Relaxed structures: β-Al0.5In0.25Ga1.25O3/β-Al0.5In0.5GaO3 on β-Al0.5In0.5GaO3(001)

Each layer is strained to the substrate's lattice, and an alloy is one ordered cell. In a superlattice, the layers' middles were held while the interfaces relaxed.

Bulk beta-Al0.5In0.25Ga1.25O3, strained in its (001) plane (Al0.5In0.25Ga1.25O3), relaxed in r2SCAN:
{"group": "Pm", "cell": {"a": 5.785, "b": 3.1, "c": 12.471, "beta": 103.05}, "sites": [["Al", "1b", 0.1484, 0.5, 0.8517], ["Al", "1b", 0.8423, 0.5, 0.1561], ["Ga", "1a", 0.2918, 0, 0.0889], ["Ga", "1a", 0.6596, 0, 0.3344], ["Ga", "1a", 0.7022, 0, 0.92], ["Ga", "1b", 0.2029, 0.5, 0.399], ["Ga", "1b", 0.8009, 0.5, 0.5823], ["In", "1a", 0.3406, 0, 0.6604], ["O", "1a", 0.0413, 0, 0.1584], ["O", "1a", 0.2366, 0, 0.4821], ["O", "1a", 0.3836, 0, 0.8407], ["O", "1a", 0.6107, 0, 0.1699], ["O", "1a", 0.771, 0, 0.4979], ["O", "1a", 0.9546, 0, 0.8517], ["O", "1b", 0.0927, 0.5, 0.6856], ["O", "1b", 0.2554, 0.5, 0.0051], ["O", "1b", 0.455, 0.5, 0.3327], ["O", "1b", 0.5803, 0.5, 0.6642], ["O", "1b", 0.7389, 0.5, 0.0041], ["O", "1b", 0.8913, 0.5, 0.3147]]}

A superlattice of the two layers (10 Al, 22 Ga, 8 In and 60 O atoms), relaxed in r2SCAN:
100
Lattice="12.506 0 0 0 3.1 0 5.7821 0 28.4011" pbc="T T T"
O 8.286 1.55 0.52
O 1.774 0 0.625
Ga 11.187 0 1.19
Ga 4.728 1.55 1.158
O 5.722 0 1.381
O 12.166 1.55 1.474
Al 1.498 1.55 1.726
In 7.837 0 1.823
O 3.337 1.55 2.388
O 9.9 0 2.58
O 1.344 0 3.131
O 7.763 1.55 3.345
Ga 3.233 0 3.789
Al 9.7 1.55 3.952
O 5.225 0 4.076
O 11.544 1.55 4.224
Ga 6.21 1.55 4.391
Ga 12.524 0 4.479
O 2.956 1.55 4.932
O 9.419 0 5.041
O 6.819 1.55 6.091
O 12.953 0 6.278
Ga 3.347 1.55 6.721
Ga 9.833 0 6.843
O 4.319 0 6.999
O 10.819 1.55 7.11
In 6.446 0 7.416
Al 12.654 1.55 7.383
O 1.982 1.55 7.999
O 8.513 0 8.188
O 12.489 0 8.762
O 6.386 1.55 8.951
Ga 14.388 0 9.411
Al 8.312 1.55 9.572
O 3.855 0 9.704
O 10.167 1.55 9.832
Ga 4.841 1.55 10.011
Ga 11.143 0 10.086
O 14.106 1.55 10.546
O 8.03 0 10.652
O 5.42 1.55 11.725
O 11.549 0 11.88
Ga 14.525 1.55 12.314
Ga 8.443 0 12.455
O 2.958 0 12.674
O 9.415 1.55 12.697
Al 11.233 1.55 12.971
In 5.1 0 13.064
O 13.109 1.55 13.519
O 7.158 0 13.82
O 11.031 0 14.338
O 5.1 1.55 14.6
In 13.105 0 15.047
Al 6.966 1.55 15.219
O 15.22 0 15.467
O 8.793 1.55 15.471
Ga 9.767 0 15.736
Ga 3.673 1.55 15.781
O 6.674 0 16.312
O 12.668 1.55 16.355
O 10.163 0 17.543
O 4.203 1.55 17.501
Ga 7.072 0 18.13
Ga 13.193 1.55 18.076
O 14.15 0 18.393
O 8.044 1.55 18.377
Al 9.868 1.55 18.633
In 16.28 0 18.818
O 11.75 1.55 19.232
O 5.834 0 19.549
O 9.68 0 20.03
O 16.269 1.55 20.347
In 11.74 0 20.762
Al 5.646 1.55 20.946
O 13.869 0 21.186
O 7.47 1.55 21.203
Ga 8.441 0 21.458
Ga 14.828 1.55 21.515
O 5.355 0 22.046
O 11.336 1.55 22.087
O 15.367 1.55 23.234
O 8.841 0 23.274
Ga 11.875 1.55 23.806
Ga 5.756 0 23.863
O 12.84 0 24.119
O 6.727 1.55 24.115
Al 8.552 1.55 24.376
In 14.966 0 24.554
O 10.436 1.55 24.977
O 17.031 0 25.292
O 8.36 0 25.764
O 14.962 1.55 26.077
In 10.412 0 26.515
Al 16.85 1.55 26.68
O 12.544 0 26.889
O 6.168 1.55 26.955
Ga 7.142 0 27.207
Ga 13.501 1.55 27.216
O 16.567 0 27.782
O 9.969 1.55 27.83
